Relaxed point defects in S2BrPZn4 (Pmn21)

Each is one defect in a periodic cell, named by the atoms that it adds and removes. Nearby atoms may have rearranged, and its site needn't be the most stable one. Unless it was free, the lattice is the bulk crystal's, which may come from another functional.

S in place of one P atom (Br20P19S41Zn80, charge +1), relaxed in r2SCAN:
160
Lattice="-15.5738 0 0 -7.7869 -6.8189 12.8658 -7.7869 13.6378 6.4329" pbc="T T T"
Zn -17.345 2.371 2.32
Zn -13.804 2.372 2.32
Zn -9.46 2.354 2.314
Zn -6.115 2.354 2.315
Zn -15.574 -1.161 2.669
Zn -7.787 -1.11 2.701
Zn -7.787 5.714 2.713
S -15.574 1.126 3.217
P -7.787 1.107 3.215
Br -11.733 1.154 3.221
Br -3.841 1.153 3.22
S -17.504 4.484 3.227
S -13.643 4.484 3.229
S -9.734 4.489 3.217
S -5.84 4.489 3.218
Zn -17.801 -2.347 5.55
Zn -7.788 1.448 5.466
Zn -9.978 4.483 5.547
Zn -5.595 4.484 5.549
Zn -15.575 8.274 5.463
Zn -7.787 8.262 5.462
Zn -21.138 11.278 5.534
Zn -17.76 11.293 5.534
Zn -13.387 11.293 5.536
Zn -10.009 11.277 5.533
Zn -13.348 -2.346 5.551
Zn -9.972 -2.343 5.55
Zn -5.602 -2.343 5.552
Zn -15.574 1.392 5.559
Zn -17.765 4.494 5.563
Zn -13.383 4.495 5.564
Zn -19.494 1.102 5.95
Zn -19.465 7.929 5.936
Zn -11.684 7.929 5.936
Zn -11.654 1.102 5.95
P -19.479 -1.111 6.438
Br -15.575 -1.097 6.398
P -11.668 -1.112 6.438
Br -7.787 -1.149 6.447
S -17.52 2.314 6.4
S -13.628 2.314 6.4
S -9.731 2.333 6.436
S -5.844 2.333 6.435
P -19.47 5.71 6.428
Br -15.574 5.664 6.443
P -11.676 5.71 6.428
Br -7.787 5.672 6.45
S -21.417 9.148 6.436
S -17.519 9.147 6.434
S -13.63 9.147 6.432
S -9.731 9.147 6.436
P -19.459 12.523 6.418
Br -15.574 12.488 6.446
P -11.687 12.523 6.418
Br -7.787 12.51 6.503
Zn -19.477 -1.441 8.695
Zn -11.672 -1.441 8.695
Zn -19.475 5.381 8.682
Zn -11.674 5.381 8.681
Zn -19.441 12.185 8.661
Zn -11.71 12.183 8.66
Zn -17.266 -4.477 8.764
Zn -13.882 -4.477 8.763
Zn -9.482 -4.483 8.762
Zn -6.092 -4.482 8.761
Zn -21.67 2.342 8.77
Zn -17.275 2.336 8.759
Zn -13.873 2.337 8.759
Zn -9.478 2.342 8.771
Zn -21.664 9.169 8.763
Zn -17.269 9.156 8.761
Zn -13.88 9.156 8.76
Zn -9.485 9.169 8.764
Zn -23.36 5.732 9.148
Zn -15.574 -1.106 9.183
Zn -7.787 -1.115 9.154
Zn -15.573 5.705 9.155
S -17.523 -2.322 9.645
S -13.625 -2.323 9.647
P -15.574 1.116 9.633
P -7.786 1.104 9.647
S -21.419 4.499 9.649
S -17.526 4.487 9.636
S -13.622 4.487 9.638
S -9.728 4.5 9.647
P -15.573 7.927 9.641
S -9.738 11.353 9.649
S -21.416 -2.337 9.665
S -9.731 -2.337 9.663
Br -19.469 1.147 9.66
Br -11.679 1.147 9.659
P -23.361 7.952 9.651
Br -19.476 7.986 9.662
Br -11.673 7.985 9.662
S -17.518 11.313 9.653
S -13.631 11.312 9.655
S -21.411 11.353 9.65
Zn -15.574 -5.38 11.889
Zn -7.787 -5.385 11.881
Zn -15.574 1.446 11.89
Zn -23.361 1.454 11.894
Zn -23.361 8.271 11.902
Zn -15.575 8.258 11.893
Zn -21.171 -2.342 11.989
Zn -17.768 -2.337 11.977
Zn -13.379 -2.337 11.978
Zn -9.976 -2.342 11.987
Zn -21.167 4.479 11.978
Zn -17.771 4.47 11.971
Zn -13.375 4.471 11.972
Zn -9.98 4.479 11.976
Zn -19.451 -5.719 12.356
Zn -11.698 -5.719 12.356
Zn -19.471 1.103 12.372
Zn -11.677 1.103 12.372
Zn -19.463 7.924 12.367
Zn -11.685 7.924 12.366
S -21.43 -4.516 12.887
S -17.518 -4.491 12.862
S -13.631 -4.491 12.862
S -9.718 -4.517 12.886
Br -23.361 -1.157 12.893
Br -15.574 -1.153 12.878
P -19.471 -1.119 12.863
P -11.675 -1.119 12.863
S -25.307 2.325 12.863
S -21.415 2.325 12.863
S -17.52 2.32 12.859
S -13.629 2.32 12.859
Br -23.361 5.68 12.874
P -19.464 5.706 12.853
Br -15.574 5.659 12.877
P -11.681 5.706 12.853
S -17.515 9.146 12.868
S -13.633 9.146 12.867
S -25.309 9.154 12.865
S -21.413 9.154 12.865
Zn -19.46 -1.436 15.117
Zn -11.689 -1.436 15.116
Zn -27.256 5.377 15.105
Zn -19.466 5.377 15.105
Zn -25.058 2.342 15.19
Zn -21.664 2.342 15.189
Zn -17.269 2.335 15.189
Zn -13.879 2.336 15.188
Zn -23.361 -1.087 15.565
Zn -23.36 5.706 15.57
Zn -15.573 5.7 15.565
Br -27.249 1.136 16.098
P -23.361 1.118 16.079
Br -19.473 1.137 16.099
P -15.573 1.113 16.077
S -25.31 4.493 16.075
S -21.411 4.493 16.077
S -17.519 4.488 16.08
S -13.628 4.488 16.082
P -23.36 7.924 16.073
P -15.573 7.919 16.072
Br -27.254 7.97 16.101
Br -19.469 7.97 16.101

Br in place of one S atom (Br21P20S39Zn80, charge +1), relaxed in r2SCAN:
160
Lattice="-15.5738 0 0 -7.7869 -6.8189 12.8658 -7.7869 13.6378 6.4329" pbc="T T T"
Zn -6.094 2.344 2.342
Zn -9.448 2.365 2.346
Zn -17.285 2.349 2.357
Zn -15.57 -1.137 2.744
Zn -7.783 -1.114 2.712
Zn -13.851 2.331 2.66
Zn -7.779 5.72 2.721
Zn -15.596 5.723 2.758
P -15.621 1.082 3.242
P -7.782 1.104 3.221
Br -11.659 1.153 3.227
Br -3.895 1.153 3.229
S -17.527 4.495 3.23
S -13.62 4.53 3.248
S -9.729 4.502 3.227
S -5.841 4.495 3.224
Zn -17.772 -2.34 5.542
Zn -9.983 -2.34 5.549
Zn -5.595 -2.342 5.549
Zn -15.607 1.421 5.506
Zn -7.79 1.451 5.471
Zn -15.569 8.265 5.47
Zn -7.791 8.265 5.468
Zn -21.17 11.285 5.511
Zn -17.77 11.252 5.546
Zn -13.389 11.294 5.549
Zn -10.021 11.282 5.542
Zn -13.372 -2.342 5.559
Zn -17.786 4.481 5.564
Zn -13.387 4.501 5.598
Zn -9.984 4.487 5.563
Zn -5.602 4.48 5.556
Zn -19.48 1.112 5.937
Zn -19.474 7.924 5.939
Zn -11.685 7.928 5.944
Zn -11.681 1.114 5.971
P -19.47 -1.108 6.415
P -11.676 -1.107 6.428
S -17.538 2.33 6.448
S -13.642 2.328 6.432
S -9.735 2.333 6.438
S -5.848 2.328 6.438
P -19.481 5.71 6.437
P -11.675 5.715 6.449
S -17.516 9.123 6.443
S -13.63 9.147 6.438
S -9.736 9.147 6.434
S -21.42 9.157 6.431
P -19.473 12.479 6.442
Br -15.588 12.494 6.447
P -11.696 12.528 6.435
Br -7.804 12.51 6.448
Br -15.576 -1.146 6.454
Br -7.791 -1.146 6.451
Br -15.58 5.671 6.451
Br -7.791 5.675 6.451
Zn -17.238 -4.469 8.746
Zn -9.496 -4.475 8.74
Zn -19.456 -1.418 8.663
Zn -11.691 -1.435 8.678
Zn -19.473 5.381 8.689
Zn -11.675 5.385 8.701
Zn -19.459 12.173 8.701
Zn -11.685 12.196 8.687
Zn -13.877 -4.479 8.761
Zn -6.097 -4.47 8.773
Zn -21.667 2.34 8.764
Zn -17.273 2.343 8.773
Zn -13.877 2.338 8.769
Zn -9.483 2.346 8.766
Zn -21.666 9.151 8.762
Zn -17.267 9.151 8.77
Zn -13.877 9.157 8.765
Zn -9.485 9.152 8.763
Zn -15.566 -1.101 9.148
Zn -7.823 -1.089 9.11
Zn -23.359 5.706 9.15
Zn -15.575 5.707 9.159
S -21.43 -2.302 9.612
S -17.525 -2.321 9.634
S -9.74 -2.33 9.639
P -15.576 1.114 9.647
P -7.79 1.115 9.649
S -13.624 4.49 9.65
P -23.361 7.927 9.644
S -9.735 11.306 9.647
S -13.628 -2.328 9.654
Br -19.471 1.138 9.678
Br -11.675 1.143 9.664
S -21.414 4.487 9.655
S -17.526 4.494 9.654
S -9.731 4.492 9.656
P -15.568 7.928 9.65
Br -19.469 7.972 9.665
Br -11.682 7.974 9.676
S -21.408 11.305 9.658
S -17.516 11.308 9.654
S -13.629 11.31 9.655
Zn -8.08 -5.536 11.825
Zn -15.519 -5.373 11.89
Zn -17.765 -2.306 11.945
Zn -10.007 -2.324 11.95
Zn -21.19 -2.048 11.871
Zn -23.361 1.476 11.892
Zn -15.571 1.452 11.897
Zn -23.361 8.261 11.894
Zn -15.573 8.269 11.898
Zn -13.372 -2.322 11.977
Zn -21.168 4.484 11.982
Zn -17.774 4.489 11.98
Zn -13.374 4.478 11.978
Zn -9.977 4.484 11.98
Zn -19.144 -5.852 12.244
Zn -11.725 -5.716 12.372
Zn -19.45 1.14 12.375
Zn -11.679 1.118 12.366
Zn -19.473 7.924 12.362
Zn -11.681 7.929 12.365
Br -21.408 -4.498 12.878
S -13.625 -4.47 12.88
S -9.785 -4.471 12.893
S -17.459 -4.448 12.868
Br -23.369 -1.16 12.885
P -19.433 -1.084 12.889
Br -15.577 -1.148 12.88
P -11.678 -1.099 12.869
S -25.305 2.333 12.868
S -21.41 2.33 12.869
S -17.508 2.342 12.87
S -13.627 2.33 12.867
Br -23.362 5.67 12.886
P -19.471 5.711 12.864
Br -15.571 5.674 12.88
P -11.679 5.711 12.856
S -21.418 9.146 12.867
S -17.524 9.145 12.857
S -13.631 9.147 12.886
S -25.306 9.15 12.864
Zn -19.451 -1.421 15.145
Zn -11.688 -1.434 15.122
Zn -27.246 5.349 15.098
Zn -19.472 5.381 15.113
Zn -25.06 2.336 15.195
Zn -21.661 2.339 15.196
Zn -17.268 2.339 15.197
Zn -13.878 2.332 15.192
Zn -15.585 5.687 15.543
Zn -23.357 5.702 15.575
P -15.581 7.912 16.037
Br -27.253 1.147 16.102
P -23.359 1.121 16.084
Br -19.466 1.14 16.102
P -15.575 1.117 16.084
S -25.307 4.488 16.087
S -21.412 4.49 16.087
S -17.529 4.491 16.086
S -13.63 4.494 16.069
P -23.354 7.922 16.078
Br -27.241 7.977 16.11
Br -19.462 7.975 16.106

S in place of one Br atom (Br19P20S41Zn80, charge -1), relaxed in r2SCAN:
160
Lattice="-15.5738 0 0 -7.7869 -6.8189 12.8658 -7.7869 13.6378 6.4329" pbc="T T T"
Zn -9.485 2.336 2.328
Zn -6.089 2.336 2.328
Zn -17.263 2.359 2.315
Zn -13.889 2.359 2.313
Zn -15.574 -1.096 2.716
Zn -7.786 -1.113 2.718
Zn -7.787 5.706 2.703
P -15.575 1.118 3.209
Br -11.681 1.14 3.237
P -7.786 1.108 3.209
Br -3.894 1.139 3.237
S -17.5 4.514 3.189
S -13.649 4.512 3.191
S -9.735 4.489 3.211
S -5.839 4.49 3.213
Zn -15.574 8.233 5.44
Zn -17.776 -2.341 5.548
Zn -13.37 -2.34 5.55
Zn -9.991 -2.345 5.546
Zn -5.581 -2.345 5.548
Zn -7.787 1.445 5.461
Zn -15.575 1.452 5.458
Zn -17.76 4.491 5.5
Zn -13.387 4.491 5.502
Zn -9.989 4.47 5.539
Zn -5.583 4.47 5.541
Zn -7.787 8.264 5.46
Zn -21.165 11.297 5.545
Zn -17.777 11.296 5.54
Zn -13.369 11.296 5.542
Zn -9.982 11.297 5.544
Zn -19.467 1.105 5.942
Zn -11.682 1.105 5.942
Zn -19.467 7.919 5.924
Zn -11.681 7.919 5.924
Br -15.574 -1.157 6.447
Br -7.787 -1.162 6.411
P -19.466 -1.113 6.442
P -11.679 -1.113 6.442
S -17.52 2.338 6.426
S -13.629 2.337 6.425
S -9.729 2.323 6.439
S -5.846 2.323 6.439
P -19.458 5.702 6.421
P -11.686 5.701 6.42
Br -7.787 5.666 6.444
S -21.415 9.144 6.435
S -17.517 9.142 6.424
S -13.631 9.142 6.425
S -9.733 9.144 6.435
P -19.47 12.535 6.421
Br -15.574 12.48 6.449
P -11.676 12.536 6.421
Br -15.574 5.664 6.457
Br -7.787 12.475 6.452
Zn -19.496 -1.448 8.703
Zn -11.652 -1.448 8.703
Zn -19.468 5.374 8.675
Zn -11.681 5.374 8.674
Zn -19.468 12.205 8.673
Zn -11.68 12.204 8.674
Zn -17.27 -4.483 8.763
Zn -13.878 -4.483 8.762
Zn -9.478 -4.447 8.788
Zn -6.097 -4.447 8.787
Zn -21.681 2.325 8.781
Zn -17.278 2.332 8.759
Zn -13.87 2.332 8.759
Zn -9.466 2.325 8.781
Zn -21.669 9.16 8.763
Zn -17.266 9.156 8.754
Zn -13.882 9.156 8.754
Zn -9.48 9.159 8.764
Zn -7.786 -1.106 9.126
Zn -15.573 5.712 9.142
Zn -15.574 -1.117 9.155
Zn -23.36 5.698 9.153
S -17.524 -2.333 9.643
S -13.623 -2.333 9.644
P -15.573 1.108 9.636
S -21.41 4.488 9.648
S -17.518 4.49 9.648
S -13.629 4.491 9.649
S -9.738 4.489 9.646
P -23.36 7.923 9.643
S -17.525 11.307 9.645
S -13.622 11.306 9.647
S -9.736 11.313 9.649
S -21.424 -2.313 9.679
S -9.724 -2.312 9.678
Br -19.465 1.149 9.662
Br -11.683 1.15 9.662
P -7.786 1.098 9.682
P -15.573 7.933 9.653
Br -19.467 7.968 9.66
Br -11.681 7.968 9.66
S -21.411 11.313 9.651
Zn -15.574 -5.373 11.893
Zn -7.788 -5.346 11.913
Zn -15.574 1.435 11.892
Zn -23.361 8.256 11.895
Zn -15.574 8.266 11.907
Zn -17.81 -2.354 11.971
Zn -13.337 -2.354 11.972
Zn -23.362 1.094 11.996
Zn -21.165 4.427 11.981
Zn -9.981 4.428 11.979
Zn -17.772 4.472 11.979
Zn -13.374 4.472 11.98
Zn -21.392 -2.178 12.088
Zn -9.757 -2.179 12.088
Zn -19.498 -5.692 12.374
Zn -11.65 -5.692 12.374
Zn -19.471 1.099 12.41
Zn -11.677 1.098 12.407
Zn -19.466 7.912 12.373
Zn -11.682 7.912 12.372
P -19.493 -1.125 12.848
P -11.654 -1.125 12.848
S -21.419 -4.459 12.862
S -17.52 -4.501 12.865
S -13.627 -4.501 12.865
S -9.73 -4.458 12.863
Br -15.574 -1.156 12.877
S -23.361 -1.144 12.858
S -25.287 2.289 12.852
S -21.435 2.289 12.852
S -17.51 2.326 12.869
S -13.637 2.326 12.868
Br -23.36 5.664 12.877
P -19.478 5.691 12.856
Br -15.574 5.668 12.883
P -11.667 5.691 12.856
S -25.308 9.141 12.862
S -21.414 9.141 12.862
S -17.523 9.143 12.877
S -13.625 9.142 12.877
Zn -19.484 -1.457 15.097
Zn -11.667 -1.452 15.098
Zn -27.251 5.377 15.111
Zn -19.471 5.377 15.112
Zn -23.36 -1.082 15.228
Zn -25.029 2.332 15.173
Zn -21.691 2.332 15.174
Zn -17.274 2.334 15.199
Zn -13.873 2.335 15.198
Zn -23.36 5.702 15.577
Zn -15.573 5.729 15.589
P -23.36 1.07 16.062
P -15.573 1.107 16.076
Br -27.256 1.158 16.108
Br -19.465 1.157 16.108
S -25.307 4.485 16.079
S -21.414 4.485 16.081
S -17.518 4.494 16.079
S -13.629 4.495 16.08
P -23.36 7.923 16.074
P -15.574 7.941 16.09
Br -27.255 7.961 16.091
Br -19.467 7.962 16.091

P in place of one S atom (Br20P21S39Zn80, charge -1), relaxed in r2SCAN:
160
Lattice="-15.5738 0 0 -7.7869 -6.8189 12.8658 -7.7869 13.6378 6.4329" pbc="T T T"
Zn -17.246 2.331 2.306
Zn -9.494 2.329 2.323
Zn -6.09 2.333 2.33
Zn -13.918 2.357 2.263
Zn -15.573 -1.083 2.705
Zn -7.785 -1.11 2.722
Zn -15.563 5.708 2.697
Zn -7.799 5.704 2.713
P -15.57 1.12 3.248
P -7.787 1.111 3.211
Br -3.897 1.145 3.24
S -17.519 4.489 3.211
S -9.747 4.489 3.212
S -5.841 4.492 3.214
Br -11.662 1.121 3.276
S -13.639 4.501 3.255
Zn -17.766 -2.343 5.539
Zn -13.37 -2.335 5.542
Zn -9.991 -2.331 5.543
Zn -7.788 1.444 5.461
Zn -15.581 1.451 5.484
Zn -17.765 4.476 5.533
Zn -9.998 4.47 5.537
Zn -5.588 4.474 5.541
Zn -15.572 8.259 5.461
Zn -7.787 8.266 5.466
Zn -17.76 11.278 5.543
Zn -5.584 -2.34 5.552
Zn -13.38 4.482 5.556
Zn -21.153 11.313 5.568
Zn -13.375 11.295 5.55
Zn -9.968 11.3 5.559
Zn -19.467 1.107 5.933
Zn -11.679 1.103 5.915
Zn -19.467 7.921 5.936
Zn -11.683 7.918 5.934
P -19.457 -1.11 6.424
P -11.682 -1.11 6.447
Br -7.788 -1.148 6.442
S -17.528 2.335 6.447
S -13.626 2.326 6.447
S -9.729 2.325 6.439
S -5.844 2.326 6.437
P -19.463 5.701 6.422
P -11.68 5.704 6.442
Br -7.787 5.659 6.447
S -21.411 9.137 6.433
S -17.512 9.127 6.437
S -13.63 9.14 6.436
S -9.739 9.136 6.435
P -19.43 12.522 6.416
P -11.678 12.523 6.427
Br -15.572 -1.16 6.465
Br -15.578 5.669 6.464
Br -7.79 12.425 6.458
Br -15.563 12.477 6.452
Zn -11.675 -1.453 8.697
Zn -19.474 -1.446 8.678
Zn -19.464 5.382 8.674
Zn -11.68 5.376 8.692
Zn -19.464 12.212 8.667
Zn -11.68 12.203 8.68
Zn -17.293 -4.493 8.77
Zn -13.882 -4.483 8.765
Zn -9.486 -4.476 8.755
Zn -6.101 -4.478 8.787
Zn -21.668 2.336 8.767
Zn -17.271 2.339 8.77
Zn -13.881 2.334 8.767
Zn -9.48 2.337 8.766
Zn -21.666 9.168 8.76
Zn -17.266 9.158 8.766
Zn -13.88 9.157 8.766
Zn -9.482 9.161 8.762
Zn -23.36 5.713 9.145
Zn -15.585 -1.121 9.164
Zn -7.772 -1.114 9.159
Zn -15.572 5.71 9.154
S -21.407 -2.312 9.633
S -21.409 4.497 9.647
P -23.358 7.932 9.643
S -21.41 11.317 9.65
S -9.734 11.312 9.645
S -17.532 -2.336 9.658
S -13.628 -2.331 9.661
S -9.728 -2.326 9.66
P -15.577 1.105 9.652
P -7.788 1.109 9.651
Br -19.466 1.161 9.664
Br -11.682 1.15 9.674
S -17.521 4.496 9.654
S -13.628 4.487 9.658
S -9.732 4.492 9.656
P -15.573 7.929 9.652
Br -19.467 7.963 9.662
Br -11.681 7.964 9.665
S -17.518 11.308 9.65
S -13.623 11.309 9.652
Zn -15.576 -5.367 11.898
Zn -7.717 -5.323 11.887
Zn -23.363 1.405 11.914
Zn -15.571 1.447 11.902
Zn -23.364 8.269 11.895
Zn -15.569 8.276 11.902
Zn -21.136 -2.416 11.997
Zn -17.807 -2.367 11.998
Zn -13.379 -2.342 11.992
Zn -9.966 -2.344 12
Zn -21.161 4.479 11.979
Zn -17.767 4.489 11.984
Zn -13.381 4.479 11.986
Zn -9.995 4.476 11.986
Zn -19.552 -5.69 12.427
Zn -11.675 -5.709 12.38
Zn -19.455 1.122 12.378
Zn -11.679 1.102 12.377
Zn -19.468 7.931 12.37
Zn -11.692 7.926 12.381
P -19.481 -1.086 12.847
P -21.428 -4.487 12.875
S -17.503 -4.512 12.867
S -13.628 -4.495 12.87
S -9.748 -4.502 12.854
Br -23.383 -1.097 12.892
Br -15.574 -1.14 12.885
P -11.679 -1.114 12.864
S -25.308 2.327 12.867
S -21.419 2.331 12.866
S -17.507 2.346 12.872
S -13.626 2.328 12.871
Br -23.363 5.671 12.879
P -19.468 5.714 12.864
Br -15.574 5.671 12.869
P -11.686 5.706 12.868
S -25.309 9.143 12.863
S -21.418 9.148 12.866
S -17.524 9.154 12.856
S -13.631 9.153 12.871
Zn -19.505 -1.471 15.089
Zn -11.674 -1.442 15.116
Zn -27.262 5.398 15.13
Zn -19.466 5.381 15.118
Zn -25.054 2.337 15.194
Zn -21.665 2.339 15.196
Zn -17.27 2.341 15.203
Zn -13.883 2.345 15.201
Zn -23.364 5.71 15.587
Zn -15.573 5.714 15.588
Br -27.254 7.952 16.044
P -23.36 1.109 16.078
P -15.574 1.107 16.08
Br -27.257 1.153 16.099
Br -19.469 1.16 16.105
S -25.309 4.487 16.077
S -21.413 4.492 16.086
S -17.524 4.491 16.088
S -13.627 4.49 16.093
P -23.365 7.93 16.077
P -15.601 7.924 16.066
Br -19.476 7.963 16.096
